Relaxed point defects in Al2Zn3AgLiMgO8 (P1)

Each is one defect in a periodic cell, named by the atoms that it adds and removes. Nearby atoms may have rearranged, and its site needn't be the most stable one. Unless it was free, the lattice is the bulk crystal's, which may come from another functional.

Al in place of one O atom (Ag4Al9Li4Mg4O31Zn12, charge +5), loosely relaxed in r2SCAN:
64
Lattice="-6.5498 5.4248 -5.1928 -6.582 -5.4248 5.1991 6.5498 5.485 5.1987" pbc="T T T"
O -5.684 4.392 -3.399
Zn -7.417 3.779 -2.647
Mg -4.047 3.715 -2.469
O -9.075 1.105 -0.709
O -2.392 1.06 -0.698
O -7.106 3.658 -0.673
O -2.352 6.939 -0.734
Zn -7.3 1.77 -0.582
O -5.727 0.664 -0.477
O -4.343 3.598 -0.537
Zn -4.099 1.726 -0.199
Al -5.729 4.555 -0.037
Zn -10.673 1.847 0.107
Zn -0.76 1.795 0.075
Ag -2.386 4.58 0.103
Zn -4.175 7.203 0.061
Zn -0.918 6.813 0.451
Li -5.892 0.746 1.388
O -5.772 -1.055 1.728
O -5.782 4.546 1.73
O 0.832 4.427 1.817
O -10.31 1.821 2.024
O -1.13 1.791 1.995
O -3.972 7.211 2.024
Zn -7.457 3.763 2.121
O -2.543 -0.705 2.216
O -4.301 1.719 2.242
O 2.655 7.268 2.226
O -0.989 7.218 2.288
O -8.978 -0.664 2.415
O -7.167 1.8 2.418
Mg -4.166 3.776 2.447
O -2.51 4.703 2.393
Zn -7.343 -1.82 2.597
Mg -4.165 -1.807 2.567
Al -2.591 1.017 2.628
Li 0.785 0.963 2.604
Zn -0.823 3.646 2.599
Mg 2.446 3.627 2.648
Li 0.898 6.238 2.631
Al -8.875 1.076 2.737
Al -2.578 6.427 2.735
Al -5.683 1.823 3.427
O -5.187 3.327 4.262
O -2.569 1.372 4.367
O -4.38 -1.796 4.524
O -0.611 3.588 4.536
O -7.112 -1.817 4.556
O 0.824 0.776 4.559
O 2.224 3.61 4.568
O -5.726 -4.667 4.652
O -5.752 0.79 4.841
Ag 4.366 4.266 5.13
Zn -0.785 1.749 5.206
Al 0.802 4.385 5.156
Al -5.737 -0.994 5.253
Ag -2.494 -0.842 5.251
Al -5.643 4.664 5.297
Ag -2.517 4.448 5.367
Zn -3.964 1.757 5.554
O -1.002 1.778 7.191
O -2.492 -0.728 7.621
Li 0.767 0.995 7.769
Al -2.405 1.016 7.936

Al in place of one O atom (Ag4Al9Li4Mg4O31Zn12, charge -1), loosely relaxed in r2SCAN:
64
Lattice="-6.5498 5.4248 -5.1928 -6.582 -5.4248 5.1991 6.5498 5.485 5.1987" pbc="T T T"
O -5.546 4.568 -3.292
Zn -7.34 3.62 -2.834
Mg -4.108 3.584 -2.383
O -2.608 2.137 -1.125
O -2.362 6.744 -0.921
O -7.162 3.647 -0.786
O -9.04 1.14 -0.746
O -12.313 0.674 -0.56
O -5.741 0.7 -0.533
O -4.469 3.741 -0.46
Zn -0.915 1.668 -0.125
Al -5.878 4.649 -0.097
Zn -10.717 1.732 0.043
Zn -7.343 1.845 0.01
Zn -4.185 1.794 -0.015
Zn -4.091 7.204 -0.016
Ag -2.321 4.483 0.067
O -0.616 8.852 0.19
Zn -0.739 6.898 0.268
O -5.745 4.889 1.684
O -5.709 -1.171 1.761
O 0.839 4.382 1.766
O -7.456 1.373 1.944
O -4.014 1.772 1.942
O -1.024 1.78 1.876
O -10.462 1.748 1.999
O -3.808 7.234 1.97
O -2.462 -0.712 2.121
O -0.909 7.009 2.188
O -9.052 -0.887 2.341
O -2.562 4.639 2.361
Mg -3.999 -1.798 2.543
Li -5.725 0.702 2.512
Li 0.816 0.949 2.523
Al -2.498 0.999 2.508
Mg -4.297 3.682 2.455
Zn -7.362 -1.876 2.606
Al -9.029 0.851 2.551
Zn -0.833 3.633 2.553
Mg 2.499 3.652 2.572
Li 0.802 6.256 2.638
Al -2.445 6.365 2.72
Zn -7.461 2.927 3.257
O -2.523 1.303 4.247
O -4.627 3.592 4.387
O -6.965 -1.915 4.51
O -4.267 -1.844 4.499
O 0.786 0.882 4.508
O -0.568 3.64 4.528
O 2.192 3.609 4.52
O -5.759 0.654 4.584
Ag 4.199 4.877 4.571
Zn -4.208 1.794 5.112
Zn -0.864 1.789 5.12
Al -5.65 -1.004 5.19
Ag -2.638 4.362 5.238
Al 0.821 4.493 5.192
Al -5.792 4.502 5.349
Ag -2.533 -0.88 5.636
O -4.192 1.889 7.083
O -1.028 1.558 7.168
Al -0.913 -0.423 7.417
Al -2.769 1.18 7.838
Li 1.105 1.122 7.88

Al in place of one O atom (Ag4Al9Li4Mg4O31Zn12, charge -3), loosely relaxed in r2SCAN:
64
Lattice="-6.5498 5.4248 -5.1928 -6.582 -5.4248 5.1991 6.5498 5.485 5.1987" pbc="T T T"
O -5.524 4.593 -3.305
Zn -7.435 3.63 -2.844
Mg -4.047 3.652 -2.554
O -2.416 1.256 -0.938
O -2.658 6.559 -0.895
O -7.043 3.639 -0.782
O -4.341 3.64 -0.652
O -12.309 0.67 -0.604
O -5.637 0.744 -0.563
O -9.177 1.341 -0.482
Ag -1.785 9.342 -0.153
Zn -7.33 1.81 -0.12
Zn -4.046 1.782 -0.064
Zn -0.78 1.785 -0.039
Al -5.737 4.531 -0.05
Zn -4.123 7.243 0.093
Zn -10.9 1.83 0.152
Ag -2.447 4.374 0.314
Zn -1.153 6.448 0.722
O -5.672 -1.095 1.641
O -5.792 4.478 1.714
O 0.976 4.588 1.689
O -7.478 1.594 1.911
O -3.934 1.806 1.885
O -0.91 1.754 1.922
O -10.535 1.833 2.061
O -3.986 7.215 2.105
Li -5.615 0.75 2.172
O -9.006 -0.77 2.266
Zn -0.955 3.854 2.343
Zn -7.313 -1.783 2.48
O -2.561 -0.651 2.525
Al -2.438 1.088 2.536
Mg -4.121 -1.787 2.649
Al -9.042 0.993 2.582
Li 0.846 0.961 2.646
Zn -7.438 3.678 2.61
Mg 2.488 3.71 2.587
Li 0.78 6.349 2.629
O -1.1 7.078 2.61
Mg -4.312 3.587 2.654
Al -2.675 6.395 3.022
O -2.827 4.651 3.158
O -5.36 0.671 4.135
O -2.414 1.637 4.217
Al -6.484 2.128 4.349
O -0.307 3.663 4.274
O -6.984 -1.884 4.361
O -5.051 3.297 4.543
O -4.398 -1.825 4.574
O 0.834 0.801 4.646
O 2.434 3.716 4.573
Al -5.761 -0.838 5.103
Ag -2.426 -0.736 5.068
Zn -0.711 1.924 5.086
Al 0.965 4.528 5.086
Zn -3.99 1.675 5.266
Ag -2.455 4.405 5.317
Al -6.007 4.602 5.403
O -0.967 1.807 7.066
O -3.915 1.859 7.178
O -2.501 -0.651 7.315
Al -2.426 1.048 7.744
Li 0.763 0.879 7.758

Al in place of one O atom (Ag4Al9Li4Mg4O31Zn12, charge +4, atomic moments summing to 0.6 μB), loosely relaxed in r2SCAN:
64
Lattice="-6.5498 5.4248 -5.1928 -6.582 -5.4248 5.1991 6.5498 5.485 5.1987" pbc="T T T"
O -5.667 4.421 -3.399
Zn -7.418 3.803 -2.68
Mg -4.059 3.741 -2.462
O -9.068 1.135 -0.714
O -2.418 1.052 -0.714
O -7.101 3.673 -0.715
O -2.418 6.717 -0.718
Zn -7.288 1.79 -0.615
O -5.723 0.663 -0.473
O -4.361 3.596 -0.52
Zn -4.099 1.732 -0.139
Zn -0.758 1.773 0.047
Al -5.753 4.543 -0.008
Zn -10.704 1.804 0.1
Zn -4.174 7.205 0.06
Ag -2.378 4.524 0.151
Zn -0.956 7.171 0.378
Li -5.965 0.737 1.393
O -5.759 -1.063 1.724
O 0.839 4.416 1.824
O -5.812 4.52 1.765
O -10.308 1.82 2.027
O -1.137 1.782 1.974
O -3.97 7.193 2.029
O -2.57 -0.703 2.227
O -4.302 1.714 2.223
O 2.638 7.308 2.201
Zn -7.478 3.805 2.342
O -0.988 7.212 2.286
O -8.971 -0.687 2.363
O -7.183 1.801 2.467
Mg -4.167 3.782 2.475
O -2.503 4.683 2.458
Zn -7.339 -1.819 2.598
Mg -4.159 -1.821 2.582
Li 0.792 0.922 2.598
Al -2.589 1.009 2.63
Zn -0.811 3.628 2.583
Mg 2.451 3.628 2.647
Li 0.884 6.255 2.57
Al -8.889 1.039 2.732
Al -2.562 6.419 2.731
Al -5.667 1.82 3.436
O -5.079 3.305 4.29
O -2.567 1.383 4.363
O -4.41 -1.807 4.535
O -0.505 3.548 4.51
O -5.735 -4.712 4.647
O -7.104 -1.834 4.553
O 0.822 0.768 4.587
O 2.345 3.645 4.599
O -5.789 0.817 4.856
Ag 4.587 4.249 5.061
Ag -2.491 -0.872 5.229
Zn -0.794 1.737 5.217
Al 0.876 4.384 5.152
Al -5.756 -0.964 5.258
Ag -2.439 4.436 5.316
Al -5.886 4.583 5.269
Zn -3.961 1.896 5.523
O -1.01 1.778 7.2
O -2.546 -0.68 7.536
Li 0.766 0.98 7.797
Al -2.446 1.045 7.916

Al in place of one Li atom (Ag4Al9Li3Mg4O32Zn12, charge +2), loosely relaxed in r2SCAN:
64
Lattice="-6.5498 5.4248 -5.1928 -6.582 -5.4248 5.1991 6.5498 5.485 5.1987" pbc="T T T"
O -5.707 4.574 -3.348
O -4.174 7.042 -3.113
Zn -7.422 3.531 -2.578
Mg -4.065 3.529 -2.586
O -9.027 1.274 -0.854
O -2.453 1.268 -0.858
O -2.482 6.728 -0.853
O -5.74 6.109 -0.801
O -7.111 3.575 -0.66
O -4.405 3.564 -0.68
O -5.744 0.694 -0.562
Zn -10.713 1.747 -0.06
Zn -0.775 1.755 -0.066
Zn -7.333 1.728 0.008
Zn -4.147 1.726 0.011
Al -5.747 4.447 -0.009
Zn -0.766 7.177 -0.016
Ag -2.494 4.526 0.089
Zn -4.107 7.234 0.063
O -5.743 -1.017 1.793
O 0.833 4.416 1.781
O -5.731 4.461 1.76
O -7.643 1.772 1.964
O -3.838 1.781 1.961
O -3.959 7.191 1.999
O -0.966 7.179 1.967
O -0.737 1.598 2.069
O -9.063 -0.772 2.365
O -2.461 -0.775 2.352
O -2.464 4.676 2.378
Zn -7.363 -1.81 2.597
Mg -4.132 -1.821 2.613
Li -5.768 0.849 2.563
Al 0.816 0.805 2.581
Al -9.067 0.963 2.633
Al -2.417 0.964 2.619
Zn -7.354 3.645 2.608
Mg -4.121 3.627 2.627
Zn -0.781 3.711 2.614
Mg 2.437 3.651 2.619
Li 0.818 6.299 2.574
Al -2.46 6.432 2.611
O -2.449 1.289 4.337
O -0.545 3.591 4.547
O 2.12 3.583 4.533
O -7.134 -1.835 4.562
O -4.42 -1.849 4.551
O -5.76 0.725 4.607
O -7.121 3.616 4.586
O -4.418 3.607 4.581
O -5.76 -4.718 4.662
Al -5.769 -0.938 5.205
Zn -4.161 1.74 5.19
Zn -0.834 1.806 5.249
Al -5.764 4.516 5.202
Al 0.797 4.511 5.222
Ag -2.484 -0.902 5.293
Ag -2.469 4.573 5.274
Ag 4.053 4.561 5.257
O -3.959 1.753 7.161
O -0.969 1.753 7.188
O -2.492 -0.754 7.575
Li 0.793 0.883 7.78
Al -2.476 1 7.806

Al in place of one Ag atom (Ag3Al9Li4Mg4O32Zn12, charge +2), loosely relaxed in r2SCAN:
64
Lattice="-6.5498 5.4248 -5.1928 -6.582 -5.4248 5.1991 6.5498 5.485 5.1987" pbc="T T T"
O -5.734 4.394 -3.427
Zn -7.336 3.604 -2.636
Mg -4.131 3.588 -2.584
O -2.444 1.156 -0.94
O -9.015 1.335 -0.894
O -2.448 6.667 -0.815
O -4.573 3.512 -0.672
O -5.761 0.727 -0.554
O -7.454 3.826 -0.46
Zn -10.674 1.683 0.046
Zn -7.343 1.726 0.01
Zn -4.111 1.707 0.012
Zn -0.781 1.707 -0.001
Ag -2.427 4.369 -0.026
Al -5.824 4.516 0.028
Zn -4.139 7.22 -0.002
Zn -0.762 7.208 -0.009
O -5.71 -1.028 1.768
O -5.742 4.457 1.788
O 0.846 4.451 1.784
O -3.898 1.742 2.019
O -0.994 1.729 2.008
O -10.48 1.759 1.987
O -7.553 1.75 1.973
O -3.953 7.227 1.978
O -0.951 7.223 1.979
O -2.468 4.71 2.286
O -9.039 -0.79 2.394
O -2.475 -0.814 2.432
Zn -0.799 3.665 2.548
Zn -7.342 -1.819 2.571
Mg -4.14 -1.842 2.632
Li -5.749 0.851 2.553
Al -2.45 0.94 2.644
Li 0.819 0.867 2.562
Al -9.019 0.969 2.643
Zn -7.332 3.619 2.562
Mg -4.112 3.649 2.569
Mg 2.455 3.634 2.553
Li 0.804 6.323 2.574
Al -2.457 6.458 2.569
O -6.896 -1.924 4.504
O -2.459 0.889 4.496
O -7.125 3.645 4.5
O -4.386 3.612 4.516
O -0.571 3.62 4.522
O 2.166 3.647 4.482
O -5.714 -4.705 4.641
O -5.743 0.744 4.606
O 0.813 0.738 4.601
O -4.045 -1.596 4.721
Al -2.474 -0.811 5.131
Al -5.674 -0.902 5.227
Zn -4.203 1.814 5.207
Zn -0.721 1.817 5.193
Al -5.749 4.515 5.189
Al 0.804 4.519 5.186
Ag 4.082 4.509 5.312
Ag -2.474 4.623 5.285
O -2.491 -0.694 6.983
O -3.964 1.789 7.15
O -0.964 1.777 7.139
Al -2.466 1.025 7.694
Li 0.81 0.898 7.759

Al in place of one Zn atom (Ag4Al9Li4Mg4O32Zn11, charge +1), loosely relaxed in r2SCAN:
64
Lattice="-6.5498 5.4248 -5.1928 -6.582 -5.4248 5.1991 6.5498 5.485 5.1987" pbc="T T T"
O -5.721 4.393 -3.404
Zn -7.338 3.606 -2.617
Mg -4.095 3.59 -2.592
O -2.446 6.783 -0.907
O -2.476 1.223 -0.842
O -8.873 1.301 -0.812
O -4.385 3.573 -0.658
O -12.288 0.68 -0.572
O -7.067 3.431 -0.582
O -5.744 6.13 -0.556
O -5.931 0.778 -0.439
Zn -10.706 1.722 0.004
Zn -0.769 1.715 -0.001
Al -7.365 1.781 -0.011
Zn -4.133 1.753 0.025
Al -5.73 4.46 0.023
Zn -4.144 7.217 0.011
Zn -0.759 7.178 0.003
Ag -2.461 4.597 0.081
O -5.744 -1.024 1.805
O -7.596 1.759 1.77
O -5.73 4.406 1.79
O 0.831 4.44 1.788
O -10.524 1.749 1.964
O -3.942 1.732 1.984
O -0.967 1.731 1.975
O -3.91 7.204 2
O -0.944 7.192 1.984
O -9.03 -0.755 2.361
O -2.456 -0.779 2.409
O -2.474 4.694 2.394
Li 0.813 6.305 2.516
Zn -7.367 -1.833 2.619
Mg -4.125 -1.832 2.61
Li -5.712 0.821 2.58
Li 0.804 0.85 2.562
Al -9.04 0.997 2.572
Al -2.45 0.984 2.616
Mg -4.115 3.611 2.622
Zn -0.793 3.625 2.585
Mg 2.432 3.619 2.613
Zn -7.368 3.665 2.596
Al -2.43 6.443 2.622
O -2.468 1.304 4.348
O -4.411 -1.874 4.543
O -7.115 3.593 4.535
O -4.426 3.585 4.549
O -7.135 -1.859 4.572
O -5.759 0.705 4.616
O -0.567 3.615 4.552
O 2.124 3.661 4.551
Al -5.763 -0.968 5.211
Ag -2.488 -0.854 5.249
Zn -4.168 1.746 5.219
Zn -0.779 1.77 5.215
Al -5.766 4.495 5.214
Al 0.76 4.525 5.237
Ag -2.516 4.492 5.283
Ag 4.096 4.521 5.301
O -3.968 1.766 7.193
O -0.989 1.759 7.191
O -2.495 -0.752 7.539
Li 0.798 0.873 7.767
Al -2.482 1.001 7.815

Li in place of one Mg atom (Ag10Al20Li11Mg9O80Zn30, charge -1), relaxed in r2SCAN:
160
Lattice="13.1318 0 -0.0063 -6.5337 -5.5151 -10.3976 -6.5498 10.8797 -5.1899" pbc="T T T"
O -5.68 4.334 -13.816
O 0.874 4.338 -13.812
O -7.486 1.645 -13.617
O -0.922 1.647 -13.621
O -10.457 1.664 -13.603
O -3.892 1.659 -13.624
O -8.98 4.584 -13.215
O -2.43 4.59 -13.23
Li -5.706 0.756 -13.028
Li 0.856 0.762 -13.019
Al -8.976 0.897 -12.978
Al -2.412 0.892 -12.99
Mg -10.643 3.546 -12.979
Zn -7.31 3.548 -12.998
Mg -4.076 3.527 -12.982
Zn -0.746 3.548 -13.002
Li -5.716 6.211 -13.021
Al -2.411 6.346 -12.984
Li 0.892 6.255 -13.032
Al -8.997 6.358 -12.973
O -2.426 1.202 -11.263
O 4.147 1.208 -11.253
O -2.426 6.657 -11.25
O -8.978 6.617 -11.228
O -7.077 -1.929 -11.058
O -4.39 -1.947 -11.085
O 2.186 -1.943 -11.056
O -4.366 3.506 -11.052
O 2.189 3.505 -11.055
O -0.522 -1.927 -11.041
O -5.702 0.63 -10.986
O 0.853 0.629 -10.963
O -7.058 3.506 -11.041
O -0.509 3.511 -11.045
O -5.701 6.08 -10.96
O 0.85 6.08 -10.958
Zn -0.757 -3.771 -10.382
Zn 2.448 -3.781 -10.389
Zn 5.836 -3.767 -10.398
Al -5.712 -1.042 -10.368
Al 0.839 -1.044 -10.378
Zn -7.285 1.658 -10.387
Zn -4.113 1.656 -10.379
Zn -0.747 1.666 -10.392
Zn 2.45 1.667 -10.389
Al -5.709 4.409 -10.378
Al 0.846 4.412 -10.385
Zn -7.302 7.125 -10.391
Zn -4.114 7.128 -10.38
Zn -0.727 7.137 -10.4
Zn 2.453 7.156 -10.425
Zn -4.119 -3.745 -10.322
Ag 4.128 -0.998 -10.31
Ag 4.134 4.444 -10.32
Ag -2.436 4.464 -10.317
Ag -2.493 -1.017 -10.248
O -5.736 -1.054 -8.622
O 0.863 -1.094 -8.609
O -5.699 4.372 -8.605
O 0.864 4.367 -8.611
O -3.935 -3.832 -8.402
O -0.936 -3.789 -8.41
O 2.653 -3.771 -8.416
O 5.62 -3.783 -8.427
O -3.904 1.703 -8.417
O -0.938 1.686 -8.42
O 2.657 1.683 -8.419
O 5.628 1.677 -8.421
O -7.497 7.127 -8.409
O -3.913 7.148 -8.406
O -0.942 7.133 -8.415
O 2.658 7.135 -8.421
O -2.42 -0.819 -8.017
O 4.118 -0.835 -8.022
O -2.449 4.631 -8.022
O 4.124 4.622 -8.024
Li -4.109 -1.892 -7.761
Zn -0.804 -1.878 -7.804
Mg 2.471 -1.897 -7.785
Zn 5.852 -1.876 -7.815
Li -5.699 0.735 -7.832
Li 0.83 0.778 -7.83
Al -2.433 0.913 -7.787
Al 4.141 0.917 -7.79
Mg -4.093 3.556 -7.774
Zn -0.77 3.571 -7.811
Mg 2.474 3.556 -7.793
Zn 5.804 3.568 -7.809
Li -5.726 6.244 -7.818
Li 0.846 6.248 -7.84
Al -2.43 6.384 -7.782
Al 4.136 6.38 -7.793
Zn -7.336 9.033 -7.809
Mg -4.098 9.021 -7.774
Zn -0.765 9.036 -7.811
Mg 2.471 9.019 -7.825
O 4.123 1.25 -6.061
O -2.444 1.28 -6.061
O -2.445 6.7 -6.05
O 4.125 6.701 -6.06
O 2.182 -1.913 -5.852
O 2.174 3.544 -5.865
O -0.522 3.557 -5.853
O 2.173 9.005 -5.882
O 6.041 9.012 -5.853
O -0.51 -1.916 -5.838
O 6.033 -1.901 -5.844
O 8.748 -1.909 -5.827
O 0.837 0.663 -5.771
O 7.398 0.673 -5.762
O -4.393 3.551 -5.844
O 6.044 3.554 -5.849
O -5.726 6.125 -5.758
O 0.839 6.125 -5.775
O -4.39 9.004 -5.844
O -0.527 9.008 -5.848
Ag -2.476 -0.96 -5.192
Al 0.835 -1.01 -5.187
Al 7.408 -1.011 -5.204
Zn -4.138 1.697 -5.188
Zn -0.755 1.709 -5.201
Zn 2.431 1.704 -5.194
Zn 5.813 1.706 -5.197
Al 0.834 4.452 -5.196
Al 7.394 4.452 -5.183
Zn -4.133 7.169 -5.175
Zn -0.753 7.168 -5.195
Zn 2.433 7.174 -5.199
Zn 5.811 7.173 -5.2
Al -5.737 9.914 -5.18
Al 0.833 9.904 -5.194
Ag 4.114 -0.951 -5.125
Ag -2.453 4.497 -5.12
Ag 4.107 4.504 -5.132
Ag -2.454 9.973 -5.107
Ag 4.101 9.955 -5.131
O 0.849 -1.048 -3.413
O 7.398 -1.038 -3.417
O 0.845 4.407 -3.426
O 7.409 4.405 -3.41
O -0.953 1.713 -3.225
O 2.637 1.719 -3.228
O 5.605 1.716 -3.219
O 9.207 1.723 -3.219
O 10.676 -0.795 -2.852
O 4.098 -0.795 -2.827
O -2.466 4.659 -2.827
O 4.1 4.655 -2.841
Li 0.826 0.826 -2.622
Li 7.385 0.825 -2.633
Al 4.115 0.961 -2.586
Al 10.69 0.955 -2.598
Zn -0.776 3.61 -2.606
Mg 2.45 3.59 -2.596
Zn 5.777 3.61 -2.593
Mg 9.018 3.592 -2.586
O 4.095 1.278 -0.859
O 10.674 1.276 -0.866
O 0.822 0.7 -0.576
O 7.38 0.701 -0.572

Li in place of one Zn atom (Ag10Al20Li11Mg10O80Zn29, charge -1), relaxed in r2SCAN:
160
Lattice="13.1318 0 -0.0063 -6.5337 -5.5151 -10.3976 -6.5498 10.8797 -5.1899" pbc="T T T"
O -5.682 4.333 -13.807
O 0.874 4.334 -13.814
O -7.487 1.645 -13.608
O -0.922 1.648 -13.625
O -10.46 1.654 -13.609
O -3.892 1.657 -13.613
O -9.009 4.574 -13.212
O -2.431 4.592 -13.227
Li -5.708 0.759 -13.014
Li 0.852 0.754 -13.025
Al -8.978 0.894 -12.976
Al -2.409 0.892 -12.985
Mg -10.653 3.526 -12.971
Mg -4.08 3.53 -12.978
Zn -0.752 3.543 -13
Zn -7.317 3.557 -12.999
Li -5.743 6.239 -13.025
Li 0.863 6.211 -13.021
Al -8.957 6.345 -12.974
Al -2.413 6.349 -12.981
O -2.424 1.206 -11.259
O 4.135 1.207 -11.252
O -9 6.621 -11.23
O -2.423 6.655 -11.247
O -0.493 -1.936 -11.063
O 2.195 -1.937 -11.065
O -7.067 -1.937 -11.042
O -4.359 -1.939 -11.044
O -5.705 0.628 -10.959
O 0.851 0.63 -10.985
O -7.065 3.509 -11.04
O -4.369 3.507 -11.048
O -0.51 3.511 -11.043
O 2.183 3.502 -11.048
O -5.7 6.079 -10.953
O 0.851 6.08 -10.961
Zn -4.097 -3.774 -10.365
Zn 2.442 -3.767 -10.384
Zn 5.829 -3.781 -10.399
Al -5.708 -1.046 -10.376
Al 0.849 -1.04 -10.355
Zn -7.301 1.667 -10.391
Zn -4.104 1.666 -10.375
Zn -0.736 1.656 -10.384
Zn 2.434 1.656 -10.38
Al -5.714 4.411 -10.378
Al 0.843 4.408 -10.378
Zn -4.121 7.133 -10.384
Zn -0.735 7.128 -10.389
Zn 2.454 7.122 -10.387
Zn -7.298 7.164 -10.426
Zn -0.737 -3.747 -10.323
Ag 4.125 -0.999 -10.312
Ag 4.127 4.448 -10.317
Ag -2.438 4.461 -10.313
Ag -2.394 -1.005 -10.241
O -5.705 -1.096 -8.604
O 0.888 -1.062 -8.615
O -5.704 4.37 -8.604
O 0.86 4.37 -8.604
O -3.913 -3.783 -8.399
O -0.925 -3.831 -8.401
O 2.661 -3.768 -8.415
O 5.631 -3.783 -8.421
O -3.917 1.704 -8.412
O -0.951 1.689 -8.417
O 2.659 1.691 -8.416
O 5.628 1.668 -8.422
O -7.505 7.125 -8.417
O -3.906 7.146 -8.405
O -0.934 7.135 -8.41
O 2.653 7.141 -8.41
O -2.478 -0.818 -8.019
O 4.117 -0.835 -8.02
O -2.445 4.632 -8.019
O 4.116 4.621 -8.021
Mg -4.071 -1.898 -7.776
Li -0.761 -1.885 -7.782
Mg 2.429 -1.887 -7.785
Zn 5.796 -1.881 -7.808
Li 0.815 0.729 -7.834
Li -5.715 0.78 -7.825
Al -2.437 0.908 -7.786
Al 4.133 0.919 -7.787
Mg -4.092 3.562 -7.781
Zn -0.771 3.565 -7.796
Mg 2.467 3.553 -7.78
Zn 5.798 3.569 -7.816
Li -5.731 6.25 -7.832
Li 0.842 6.242 -7.82
Al -2.426 6.385 -7.779
Al 4.14 6.378 -7.791
Zn -7.334 9.032 -7.831
Mg -4.094 9.023 -7.784
Zn -0.761 9.036 -7.794
Mg 2.477 9.019 -7.79
O 4.124 1.247 -6.058
O -2.447 1.273 -6.057
O 4.123 6.699 -6.058
O -2.438 6.699 -6.047
O 6.045 3.549 -5.858
O -4.391 3.551 -5.853
O 2.179 9.004 -5.857
O 6.045 9.012 -5.865
O -0.51 -1.907 -5.839
O 2.197 -1.906 -5.837
O 6.043 -1.909 -5.848
O 8.737 -1.92 -5.847
O 0.847 0.67 -5.754
O 7.406 0.662 -5.772
O 2.178 3.545 -5.849
O -0.518 3.554 -5.837
O -5.727 6.123 -5.768
O 0.841 6.12 -5.761
O -4.386 9 -5.85
O -0.52 9.007 -5.838
Ag -2.414 -0.973 -5.191
Al 0.823 -1.016 -5.193
Al 7.398 -1.01 -5.189
Zn -4.132 1.705 -5.187
Zn -0.752 1.695 -5.2
Zn 2.433 1.7 -5.18
Zn 5.813 1.705 -5.201
Al 0.836 4.449 -5.177
Al 7.395 4.451 -5.194
Zn -4.133 7.164 -5.182
Zn -0.749 7.167 -5.185
Zn 2.435 7.168 -5.186
Zn 5.812 7.173 -5.206
Al -5.734 9.904 -5.186
Al 0.835 9.911 -5.181
Ag 4.119 -0.95 -5.119
Ag -2.455 4.495 -5.118
Ag 4.116 4.503 -5.124
Ag -2.454 9.968 -5.105
Ag 4.116 9.957 -5.128
O 0.857 -1.04 -3.407
O 7.413 -1.049 -3.416
O 0.852 4.402 -3.404
O 7.413 4.405 -3.425
O -0.955 1.71 -3.217
O 2.649 1.725 -3.209
O 5.615 1.708 -3.228
O 9.203 1.723 -3.222
O 10.666 -0.795 -2.854
O 4.11 -0.796 -2.822
O -2.46 4.655 -2.825
O 4.106 4.655 -2.833
Li 0.828 0.823 -2.627
Li 7.387 0.826 -2.621
Al 4.131 0.96 -2.579
Al 10.685 0.955 -2.597
Zn -0.78 3.604 -2.6
Mg 2.462 3.593 -2.571
Zn 5.791 3.605 -2.599
Mg 9.014 3.594 -2.589
O 4.12 1.277 -0.853
O 10.672 1.273 -0.863
O 0.832 0.699 -0.566
O 7.39 0.699 -0.573
